Relaxed surfaces of NaC12Nb24O8 (P-3m1)

Miller indices refer to the conventional cell with roughly a = 6.3 Å, c = 18.1 Å. A slab's termination, or an adsorbate's site, needn't be the most stable one. Unless it was free, the lattice is the bulk crystal's, which may come from another functional.

A (0001) slab (24 C, 2 Na, 48 Nb and 16 O atoms), relaxed in r2SCAN:
90
Lattice="6.2635 0 0 0 10.8488 0 0 0 32.9891" pbc="T T F"
Na 0 0.006 7.628
O 1.533 9.971 9.146
O 4.73 9.971 9.146
O 0 1.762 9.153
O 3.132 1.796 9.201
O 1.564 4.516 9.195
O 4.699 4.516 9.195
O 0 7.248 9.191
O 3.132 7.247 9.188
Nb 1.58 0.917 10.32
Nb 4.684 0.917 10.32
Nb 0 3.612 10.264
Nb 3.132 3.617 10.271
Nb 1.567 6.327 10.255
Nb 4.697 6.327 10.255
Nb 0 9.029 10.308
Nb 3.132 9.05 10.256
C 1.566 2.721 11.547
C 4.698 2.721 11.547
C 0 5.423 11.523
C 3.132 5.427 11.525
C 1.574 8.137 11.532
C 4.689 8.137 11.532
C 0 0.002 11.56
C 3.132 10.844 11.557
Nb 0 1.813 12.748
Nb 3.132 1.812 12.745
Nb 1.565 4.524 12.727
Nb 4.698 4.524 12.727
Nb 0 7.232 12.724
Nb 3.132 7.235 12.721
Nb 1.568 9.943 12.742
Nb 4.695 9.943 12.742
Nb 1.566 0.903 15.262
Nb 4.698 0.903 15.262
Nb 0 3.618 15.255
Nb 3.132 3.618 15.257
Nb 1.566 6.33 15.255
Nb 4.698 6.33 15.255
Nb 0 9.04 15.259
Nb 3.132 9.04 15.26
C 1.566 2.712 16.495
C 4.698 2.712 16.495
C 0 5.426 16.491
C 3.132 5.426 16.492
C 1.566 8.137 16.495
C 4.698 8.137 16.495
C 0 10.847 16.497
C 3.132 10.847 16.498
Nb 0 1.806 17.732
Nb 3.132 1.806 17.734
Nb 1.566 4.521 17.727
Nb 4.698 4.521 17.727
Nb 0 7.233 17.729
Nb 3.132 7.233 17.73
Nb 1.566 9.943 17.734
Nb 4.698 9.943 17.734
Nb 0 3.612 20.244
Nb 3.132 3.612 20.241
Nb 1.563 6.33 20.247
Nb 4.7 6.33 20.247
Nb 1.566 0.901 20.262
Nb 4.697 0.901 20.262
Nb 0 9.038 20.268
Nb 3.132 9.042 20.265
C 1.566 2.703 21.442
C 4.697 2.703 21.442
C 0 5.429 21.433
C 3.132 5.422 21.429
C 3.132 0.002 21.466
C 1.557 8.136 21.457
C 4.706 8.136 21.457
C 0 10.846 21.464
Nb 0 1.807 22.718
Nb 3.132 1.812 22.725
Nb 1.552 4.507 22.669
Nb 4.711 4.507 22.669
Nb 0 7.223 22.733
Nb 3.132 7.244 22.681
Nb 1.565 9.946 22.734
Nb 4.699 9.946 22.734
O 1.567 0.909 23.794
O 4.696 0.909 23.794
O 0 3.629 23.788
O 3.132 3.662 23.836
O 1.598 6.302 23.843
O 4.665 6.302 23.843
O 0 9.026 23.801
O 3.132 9.025 23.798
Na 3.132 5.419 25.361

A (01-12) slab (36 C, 3 Na, 72 Nb and 24 O atoms), relaxed in r2SCAN with the first 45 atoms held:
135
Lattice="6.2635 0 0 0 21.1616 0 0 0 27.2133" pbc="T T F"
Nb 0 6.935 12.067
Nb 3.132 6.936 12.071
C 1.574 8.428 12.234
C 4.69 8.428 12.234
Nb 1.566 1.256 12.299
Nb 4.697 1.256 12.299
Nb 3.132 9.999 12.344
O 1.535 15.325 12.302
O 4.729 15.325 12.302
C 0 2.781 12.442
C 3.132 2.781 12.442
Nb 0 9.952 12.36
Na 0 13.362 12.442
Nb 3.132 16.724 12.54
Nb 0 16.771 12.524
Nb 1.566 4.305 12.585
Nb 4.697 4.305 12.585
O 1.535 11.399 12.582
O 4.729 11.399 12.582
C 1.574 18.295 12.65
C 4.69 18.295 12.65
Nb 0 19.788 12.817
Nb 3.132 19.788 12.813
Nb 1.569 8.323 14.395
Nb 4.695 8.323 14.395
Nb 0 2.646 14.629
Nb 3.132 2.647 14.628
C 0 9.81 14.563
C 3.132 9.812 14.551
O 0 16.761 14.624
Nb 1.575 11.351 14.702
Nb 4.689 11.351 14.702
O 3.132 16.743 14.677
C 1.566 4.171 14.771
C 4.698 4.171 14.771
Nb 1.557 18.153 14.84
Nb 4.707 18.153 14.84
Nb 0 5.696 14.914
Nb 3.132 5.697 14.913
O 3.132 12.743 14.917
O 0 12.762 14.865
C 0 19.693 14.99
C 3.132 19.694 14.979
Nb 1.563 0.019 15.146
Nb 4.701 0.019 15.146
C 1.562 5.559 7.513
C 4.701 5.559 7.513
Nb 0 4.124 7.554
Nb 3.132 4.121 7.557
O 1.589 12.697 7.665
O 4.675 12.697 7.665
C 0 21.105 7.667
C 3.132 21.103 7.666
Nb 0 7.089 7.844
Nb 1.565 19.639 7.787
Nb 4.699 19.639 7.787
Nb 3.132 7.069 7.854
O 1.6 8.549 7.915
O 4.664 8.549 7.915
Na 3.132 10.809 7.939
C 1.553 15.476 7.904
C 4.711 15.476 7.904
Nb 1.566 1.429 7.96
Nb 4.697 1.429 7.96
Nb 0 13.875 8.074
Nb 3.132 14.001 8.055
Nb 0 16.921 8.182
Nb 3.132 16.946 8.195
Nb 1.563 5.496 9.804
Nb 4.7 5.496 9.804
C 0 6.989 9.928
C 3.132 6.989 9.931
Nb 1.555 8.549 10.031
Nb 4.709 8.549 10.031
O 0 13.925 10.026
O 3.132 13.965 9.989
Nb 0 21.01 9.986
Nb 3.132 21.01 9.986
C 1.566 1.383 10.121
C 4.697 1.383 10.121
Nb 0 2.905 10.238
Nb 3.132 2.904 10.238
O 0 9.937 10.246
O 3.132 9.961 10.198
Nb 1.573 15.436 10.198
Nb 4.69 15.436 10.198
C 0 16.937 10.312
C 3.132 16.941 10.33
Nb 1.566 18.409 10.487
Nb 4.697 18.409 10.487
Nb 0 9.694 16.737
Nb 3.132 9.712 16.708
C 1.552 11.183 16.898
C 4.712 11.183 16.898
Nb 1.565 4.044 16.971
Nb 4.698 4.044 16.971
Nb 0 12.73 16.98
Nb 3.132 12.677 17.03
Na 3.132 16.145 17.018
O 1.595 18.129 16.97
O 4.668 18.129 16.97
C 0 5.564 17.09
C 3.132 5.563 17.092
Nb 1.568 7.094 17.22
Nb 4.696 7.094 17.22
Nb 0 19.529 17.209
Nb 3.132 19.571 17.201
O 1.585 14.204 17.274
O 4.679 14.204 17.274
C 1.559 21.115 17.289
C 4.705 21.115 17.289
Nb 0 1.453 17.409
Nb 3.132 1.456 17.406
Nb 1.585 11.172 19.02
Nb 4.679 11.172 19.02
Nb 0 5.521 19.247
C 0 12.505 19.191
Nb 1.585 14.148 19.238
Nb 4.678 14.148 19.238
Nb 3.132 5.522 19.254
O 3.132 15.397 19.267
O 0 19.619 19.289
O 3.132 19.622 19.286
Nb 0 8.471 19.425
Nb 3.132 8.458 19.387
C 3.132 12.638 19.43
Nb 1.567 21.045 19.367
Nb 4.697 21.045 19.367
C 1.56 7 19.544
C 4.704 7 19.544
C 0 1.412 19.7
C 3.132 1.412 19.699
Nb 1.566 2.84 19.66
Nb 4.698 2.84 19.66
O 0 14.995 20.065

A (01-13) slab (36 C, 3 Na, 72 Nb and 24 O atoms), relaxed in r2SCAN with the first 55 atoms held:
135
Lattice="6.2635 0 0 -3.1318 24.3912 0 0 0 27.9777" pbc="T T F"
Nb 1.557 8.844 11.56
Nb 4.707 8.844 11.56
C 0 7.304 11.706
C 3.132 7.305 11.718
Nb 1.563 5.814 11.837
Nb 4.701 5.814 11.837
Nb 0 20.385 12.139
Nb 3.132 20.384 12.136
C -1.574 18.887 12.261
C 1.574 18.887 12.261
Nb 0 17.368 12.428
O -1.535 15.905 12.486
O 1.535 15.905 12.486
Nb 3.132 17.325 12.453
Nb 0 3.334 12.847
Nb 3.132 3.333 12.848
C 1.566 1.81 12.999
C 4.698 1.81 12.999
Na 0 14.005 12.999
Nb 0 0.286 13.149
Nb 3.132 0.285 13.151
Nb 3.132 10.686 13.544
O -1.535 12.105 13.511
O 1.535 12.105 13.511
Nb 0 10.643 13.569
C 1.574 9.123 13.737
C 4.69 9.123 13.737
Nb 0 7.625 13.858
Nb 3.132 7.627 13.862
Nb -1.563 22.197 14.16
Nb 1.563 22.197 14.16
C 0 20.706 14.291
C 3.132 20.706 14.279
Nb -1.557 19.167 14.437
Nb 1.557 19.167 14.437
O 0 17.759 14.491
O 3.132 17.751 14.547
Nb 1.566 5.143 14.868
Nb 4.697 5.143 14.868
C 0 3.619 15.019
C 3.132 3.619 15.019
Nb 1.566 2.095 15.17
Nb 4.697 2.095 15.17
O 0 13.879 15.491
O 3.132 13.87 15.547
Nb -1.575 12.463 15.601
Nb 1.575 12.463 15.601
C 3.132 10.923 15.747
C 0 10.924 15.759
Nb 1.569 9.433 15.878
Nb 4.695 9.433 15.878
Nb 0 24.003 16.176
Nb 3.132 24.004 16.18
C -1.558 22.506 16.301
C 1.558 22.506 16.301
O 0 6.563 7.463
O 3.132 6.563 7.467
C 0 3.577 7.632
C 3.132 3.578 7.632
Nb 1.567 5.14 7.667
Nb 4.697 5.14 7.667
Nb 1.566 2.182 7.949
Nb 4.698 2.182 7.949
C -1.572 22.505 8.859
C 1.572 22.505 8.859
Nb 0 24.011 8.86
Nb 3.132 24.014 8.862
Na 3.132 10.298 9.107
Nb 0 21.101 9.283
Nb 3.132 21.085 9.267
O 1.603 8.482 9.446
O 4.66 8.482 9.446
Nb 0 7.04 9.498
Nb 3.132 6.992 9.516
C 1.557 5.47 9.722
C 4.707 5.47 9.722
O 3.132 14.525 9.844
Nb 0 3.979 9.889
Nb 3.132 3.977 9.893
C 0 16.987 10.049
C 3.132 17.159 10.228
Nb -1.546 18.502 10.173
Nb 1.546 18.502 10.173
Nb -1.563 15.557 10.519
Nb 1.563 15.557 10.519
O 0 14.315 10.708
Nb 1.566 1.511 10.814
Nb 4.698 1.511 10.814
C 0 24.386 10.988
C 3.132 24.386 10.989
Nb -1.565 22.859 11.158
Nb 1.565 22.859 11.158
O 3.132 10.273 11.421
O 0 10.255 11.482
O -1.597 19.526 16.532
O 1.597 19.526 16.532
Nb 0 20.951 16.482
Nb 3.132 20.986 16.467
Nb 0 6.977 16.866
Nb 3.132 6.974 16.864
C 1.566 5.442 17.026
C 4.698 5.442 17.026
Na 3.132 17.465 17.043
Nb 0 3.925 17.202
Nb 3.132 3.926 17.203
Nb 0 14.273 17.43
Nb 3.132 14.293 17.456
O -1.629 15.579 17.593
O 1.629 15.579 17.593
Nb 3.132 11.33 17.837
Nb 0 11.312 17.851
C -1.541 12.805 17.873
C 1.541 12.805 17.873
Nb 1.566 1.47 18.118
Nb 4.698 1.47 18.118
C 0 24.361 18.291
C 3.132 24.36 18.292
O 0 21.408 18.541
O 3.132 21.41 18.539
Nb -1.566 22.797 18.512
Nb 1.566 22.797 18.512
Nb 1.566 8.744 18.759
Nb 4.698 8.744 18.759
Nb 1.566 5.814 19.153
Nb 4.697 5.814 19.153
C 0 7.329 19.157
C 3.132 7.331 19.155
Nb 0 3.26 20.067
Nb 3.132 3.26 20.066
Nb 0 0.302 20.342
Nb 3.132 0.3 20.341
C 1.566 1.865 20.374
C 4.697 1.865 20.374
O -1.566 23.281 20.539
O 1.566 23.281 20.539

A (01-13) slab (36 C, 3 Na, 72 Nb and 24 O atoms), relaxed in r2SCAN with the first 57 atoms held:
135
Lattice="6.2635 0 0 -3.1318 24.3912 0 0 0 28.4899" pbc="T T F"
Nb 3.132 7.024 12.021
Nb 0 7.067 11.996
O 1.597 8.486 11.963
O 4.667 8.486 11.963
C 1.558 5.504 12.189
C 4.706 5.504 12.189
Nb 0 4.008 12.314
Nb 3.132 4.006 12.31
Nb -1.569 18.578 12.612
Nb 1.569 18.578 12.612
C 0 17.087 12.731
C 3.132 17.087 12.743
O 3.132 14.14 12.943
Nb -1.575 15.548 12.889
Nb 1.575 15.548 12.889
O 0 14.132 12.999
Nb 1.566 1.524 13.32
Nb 4.698 1.524 13.32
C 0 0 13.471
C 3.132 0 13.471
Nb -1.566 22.868 13.622
Nb 1.566 22.868 13.622
O 3.132 10.26 13.943
O 0 10.251 13.999
Nb 1.557 8.844 14.053
Nb 4.707 8.844 14.053
C 0 7.304 14.199
C 3.132 7.305 14.211
Nb 1.563 5.814 14.33
Nb 4.701 5.814 14.33
Nb 0 20.385 14.632
Nb 3.132 20.384 14.628
C -1.574 18.887 14.753
C 1.574 18.887 14.753
Nb 3.132 17.325 14.946
Nb 0 17.368 14.921
O -1.535 15.905 14.979
O 1.535 15.905 14.979
Nb 0 3.334 15.339
Nb 3.132 3.333 15.34
C 1.566 1.81 15.491
C 4.698 1.81 15.491
Na 0 14.005 15.491
Nb 0 0.286 15.642
Nb 3.132 0.285 15.643
Nb 3.132 10.686 16.037
O -1.535 12.105 16.003
O 1.535 12.105 16.003
Nb 0 10.643 16.061
C 1.574 9.123 16.229
C 4.69 9.123 16.229
Nb 0 7.625 16.351
Nb 3.132 7.627 16.354
Nb -1.563 22.197 16.653
Nb 1.563 22.197 16.653
C 0 20.706 16.784
C 3.132 20.706 16.772
Na 0 6.547 7.597
O 1.526 4.807 7.895
O 4.738 4.807 7.895
C 1.571 1.777 8.101
C 4.692 1.777 8.101
Nb 3.132 3.339 8.135
Nb 0 3.305 8.154
Nb 0 0.371 8.427
Nb 3.132 0.375 8.427
C 0 20.683 9.333
C 3.132 20.682 9.332
Nb -1.565 22.196 9.333
Nb 1.565 22.196 9.333
Nb -1.566 19.268 9.736
Nb 1.566 19.268 9.736
O 0 6.624 9.881
O 3.132 6.607 9.933
Nb 1.583 5.183 10.022
Nb 4.681 5.183 10.022
C 0 3.644 10.208
C 3.132 3.639 10.203
Nb 1.568 2.159 10.367
Nb 4.695 2.159 10.367
C -1.542 15.208 10.611
C 1.542 15.208 10.611
Nb 0 16.698 10.636
Nb 3.132 16.682 10.647
O 1.629 12.43 10.878
O 4.635 12.43 10.878
Nb 3.132 13.729 11.03
Nb 0 13.741 11.059
Nb 0 24.085 11.285
Nb 3.132 24.085 11.284
Na 3.132 10.601 11.528
C -1.566 22.569 11.462
C 1.566 22.569 11.462
Nb 0 21.034 11.629
Nb 3.132 21.038 11.627
O 0 17.766 16.987
O 3.132 17.764 16.992
Nb -1.564 19.158 16.951
Nb 1.564 19.158 16.951
Nb 1.565 5.154 17.332
Nb 4.699 5.154 17.332
C 0 3.627 17.501
C 3.132 3.627 17.5
Nb 1.566 2.111 17.674
Nb 4.697 2.111 17.674
O 0 13.683 17.748
Nb -1.553 12.462 17.974
Nb 1.553 12.462 17.974
C 3.132 10.838 18.244
Nb 1.544 9.51 18.315
Nb 4.719 9.51 18.315
C 0 11.024 18.445
Nb 0 24.055 18.594
Nb 3.132 24.054 18.592
O 3.132 13.433 18.656
C -1.566 22.554 18.765
C 1.566 22.554 18.765
O -1.567 19.61 19.011
O 1.567 19.61 19.011
Nb 0 20.989 18.988
Nb 3.132 20.989 18.983
Nb 0 6.91 19.207
Nb 3.132 6.927 19.223
Nb 0 4.002 19.628
Nb 3.132 4.001 19.625
C 1.572 5.509 19.631
C 4.692 5.509 19.631
Nb 1.566 1.448 20.544
Nb 4.698 1.448 20.544
C 0 0.054 20.85
C 3.132 0.055 20.849
Nb -1.567 22.881 20.817
Nb 1.567 22.881 20.817
O 0 21.474 21.016
O 3.132 21.472 21.013

A (01-11) slab (24 C, 2 Na, 48 Nb and 16 O atoms), relaxed in r2SCAN with the first 34 atoms held:
90
Lattice="6.2635 0 0 -3.1318 18.9615 0 0 0 25.3768" pbc="T T F"
C 0 6.297 10.83
C 3.132 6.293 10.841
C -1.558 14.988 11.071
C 1.558 14.988 11.071
Nb 1.557 7.752 11.354
Nb 4.707 7.752 11.354
Nb 0 16.395 11.595
Nb 3.132 16.394 11.599
Nb 1.566 0.109 11.744
Nb 4.697 0.109 11.744
O 0 9.049 11.905
O 3.132 9.08 11.859
C 0 1.552 12.256
C 3.132 1.552 12.256
O 3.132 13.016 12.608
O 0 12.985 12.654
Nb 1.566 2.994 12.769
Nb 4.697 2.994 12.769
Nb 0 5.671 12.914
Nb 3.132 5.67 12.917
Nb -1.575 14.313 13.159
Nb 1.575 14.313 13.159
C 1.574 7.077 13.442
C 4.69 7.077 13.442
C 0 15.772 13.672
C 3.132 15.768 13.683
Nb 0 8.524 13.938
Nb 3.132 8.573 13.934
Nb -1.569 17.172 14.199
Nb 1.569 17.172 14.199
Nb 0 0.884 14.343
Nb 3.132 0.885 14.342
O -1.535 9.871 14.509
O 1.535 9.871 14.509
O 0 12.075 7.054
O 3.132 11.49 7.728
Nb 0 4.115 7.959
Nb 3.132 4.107 7.971
Nb -1.583 12.702 8.076
Nb 1.583 12.702 8.076
C 1.56 5.482 8.15
C 4.703 5.482 8.15
C 3.132 14.209 8.256
C 0 14.278 8.522
Nb 0 6.875 8.849
Nb 3.132 6.845 8.852
Nb -1.586 15.532 9.017
Nb 1.586 15.532 9.017
O 1.599 8.274 9.301
O 4.665 8.274 9.301
Nb 0 18.234 9.26
Nb 3.132 18.243 9.287
C 1.571 0.711 9.554
C 4.692 0.711 9.554
Na 3.132 10.205 9.73
O -1.584 12.157 9.968
O 1.584 12.157 9.968
Nb 0 2.143 10.087
Nb 3.132 2.137 10.097
Nb 1.566 4.859 10.376
Nb 4.698 4.859 10.376
Nb 0 13.513 10.6
Nb 3.132 13.578 10.564
C 1.569 2.317 14.835
C 4.695 2.317 14.835
Na 0 11.857 14.756
O -1.534 13.768 15.21
O 1.534 13.768 15.21
Nb 0 3.792 15.339
Nb 3.132 3.801 15.337
Nb 1.554 6.513 15.525
Nb 4.71 6.513 15.525
Nb 0 15.19 15.677
Nb 3.132 15.155 15.675
C 3.132 7.813 15.936
C 0 7.882 16.242
Nb -1.532 9.363 16.443
Nb 1.532 9.363 16.443
C -1.571 16.558 16.397
C 1.571 16.558 16.397
O 0 10.606 16.739
Nb 0 17.973 16.666
Nb 3.132 17.972 16.656
Nb 1.568 1.735 16.917
Nb 4.695 1.735 16.917
O 3.132 9.912 17.493
C 0 3.082 17.561
C 3.132 3.085 17.563
Nb 1.56 4.485 17.712
Nb 4.703 4.485 17.712

A (01-11) slab (48 C, 4 Na, 96 Nb and 32 O atoms), relaxed in r2SCAN:
180
Lattice="6.2635 0 0 0 37.923 0 0 0 25.2154" pbc="T T F"
C 3.132 0.149 7.344
C 0 0.157 7.343
O 0 12.132 7.401
O 3.132 30.902 7.41
Nb 1.568 1.395 7.656
Nb 4.695 1.395 7.656
O 3.132 11.547 8.073
O 0 30.373 8.073
Nb 0 4.141 8.179
Nb 3.132 4.143 8.16
Nb 1.568 20.518 8.219
Nb 4.695 20.518 8.219
Nb 1.588 12.764 8.41
Nb 4.675 12.764 8.41
Nb 0 22.929 8.378
Nb 3.132 22.931 8.388
Nb 1.545 31.597 8.376
Nb 4.719 31.597 8.376
C 1.562 5.545 8.462
C 4.702 5.545 8.462
C 0 33.112 8.507
C 3.132 14.271 8.584
C 1.57 24.368 8.656
C 4.694 24.368 8.656
C 3.132 33.194 8.758
C 0 14.344 8.855
Nb 0 6.905 9.221
Nb 3.132 6.873 9.22
Nb 1.548 34.468 9.228
Nb 4.715 34.468 9.228
Nb 3.132 37.246 9.193
Nb 0 37.259 9.194
Nb 1.583 15.607 9.349
Nb 4.681 15.607 9.349
Nb 0 25.733 9.363
Nb 3.132 25.768 9.364
C 1.569 0.751 9.738
C 4.694 0.751 9.738
O 1.596 8.29 9.707
O 4.667 8.29 9.707
Nb 0 18.317 9.666
Nb 3.132 18.323 9.684
O 1.536 27.149 9.774
O 4.727 27.149 9.774
Na 3.132 10.241 10.125
C 1.562 19.732 10.184
C 4.701 19.732 10.184
Na 0 29.135 10.168
Nb 0 2.21 10.287
Nb 3.132 2.214 10.282
O 1.583 12.222 10.3
O 4.681 12.222 10.3
O 1.547 31.122 10.28
O 4.716 31.122 10.28
Nb 1.563 4.864 10.681
Nb 4.7 4.864 10.681
Nb 3.132 21.149 10.741
Nb 0 21.152 10.737
Nb 0 32.57 10.813
Nb 0 13.581 10.93
Nb 3.132 13.649 10.878
Nb 1.566 23.743 10.87
Nb 4.697 23.743 10.87
Nb 3.132 32.507 10.859
C 3.132 6.249 11.224
C 0 6.252 11.217
C 1.58 33.997 11.288
C 4.684 33.997 11.288
C 1.552 15.061 11.396
C 4.711 15.061 11.396
C 0 25.151 11.373
C 3.132 25.153 11.364
Nb 1.548 7.724 11.742
Nb 4.716 7.724 11.742
Nb 1.582 26.64 11.841
Nb 4.681 26.64 11.841
Nb 0 35.403 11.789
Nb 3.132 35.419 11.774
Nb 1.565 0.122 11.866
Nb 4.698 0.122 11.866
Nb 0 16.467 11.929
Nb 3.132 16.45 11.937
O 3.132 9.047 12.228
O 0 9.012 12.292
Nb 1.566 19.104 12.284
Nb 4.698 19.104 12.284
O 3.132 27.949 12.343
O 0 27.984 12.28
C 0 1.547 12.368
C 3.132 1.546 12.367
C 0 20.519 12.848
C 3.132 20.518 12.848
Nb 1.566 2.961 12.931
Nb 4.697 2.961 12.931
O 3.132 13.053 12.923
O 0 32.039 12.873
O 3.132 32.004 12.936
O 0 13.018 12.987
Nb 0 5.615 13.278
Nb 3.132 5.598 13.287
Nb 1.566 21.943 13.349
Nb 4.697 21.943 13.349
Nb 0 24.569 13.441
Nb 3.132 24.585 13.426
Nb 1.549 33.348 13.374
Nb 4.714 33.348 13.374
Nb 1.584 14.342 13.473
Nb 4.679 14.342 13.473
C 1.579 7.004 13.82
C 4.684 7.004 13.82
C 3.132 34.837 13.843
C 1.552 25.991 13.927
C 4.711 25.991 13.927
C 0 34.836 13.851
C 0 15.816 13.992
C 3.132 15.813 13.999
Nb 0 8.417 14.337
Nb 3.132 8.484 14.285
Nb 1.565 36.245 14.345
Nb 4.698 36.245 14.345
Nb 3.132 27.418 14.403
Nb 0 27.481 14.356
Nb 0 0.916 14.475
Nb 3.132 0.913 14.478
Nb 1.568 17.201 14.534
Nb 4.695 17.201 14.534
O 1.549 9.844 14.916
O 4.715 9.844 14.916
Nb 0 19.851 14.934
Nb 3.132 19.855 14.928
O 1.584 28.867 14.935
O 4.679 28.867 14.935
C 1.57 2.333 15.031
C 4.694 2.333 15.031
Na 3.132 30.853 15.047
Na 0 11.824 15.091
O 1.595 32.839 15.441
O 4.668 32.839 15.441
Nb 0 3.742 15.532
Nb 3.132 3.749 15.549
O 1.536 13.775 15.508
O 4.728 13.775 15.508
C 1.562 21.314 15.478
C 4.701 21.314 15.478
Nb 1.549 6.458 15.867
Nb 4.715 6.458 15.867
Nb 0 34.22 15.851
Nb 3.132 34.255 15.852
Nb 0 15.192 15.995
Nb 3.132 15.16 15.994
Nb 0 22.743 16.023
Nb 3.132 22.729 16.022
Nb 1.583 25.52 15.987
Nb 4.68 25.52 15.987
C 3.132 7.721 16.36
C 0 26.794 16.458
C 0 7.794 16.632
C 1.562 35.62 16.559
C 4.701 35.62 16.559
C 3.132 26.876 16.708
Nb 1.543 9.301 16.805
Nb 4.72 9.301 16.805
C 1.57 16.52 16.753
C 4.694 16.52 16.753
Nb 1.587 28.391 16.839
Nb 4.676 28.391 16.839
Nb 0 37.057 16.827
Nb 3.132 37.059 16.837
Nb 1.564 1.547 16.997
Nb 4.7 1.547 16.997
Nb 3.132 17.924 17.037
O 0 10.518 17.142
Nb 0 17.922 17.056
O 3.132 29.615 17.142
Nb 1.564 20.67 17.559
Nb 4.7 20.67 17.559
O 3.132 9.933 17.814
O 0 29.086 17.805
C 0 21.916 17.872
C 3.132 21.908 17.872
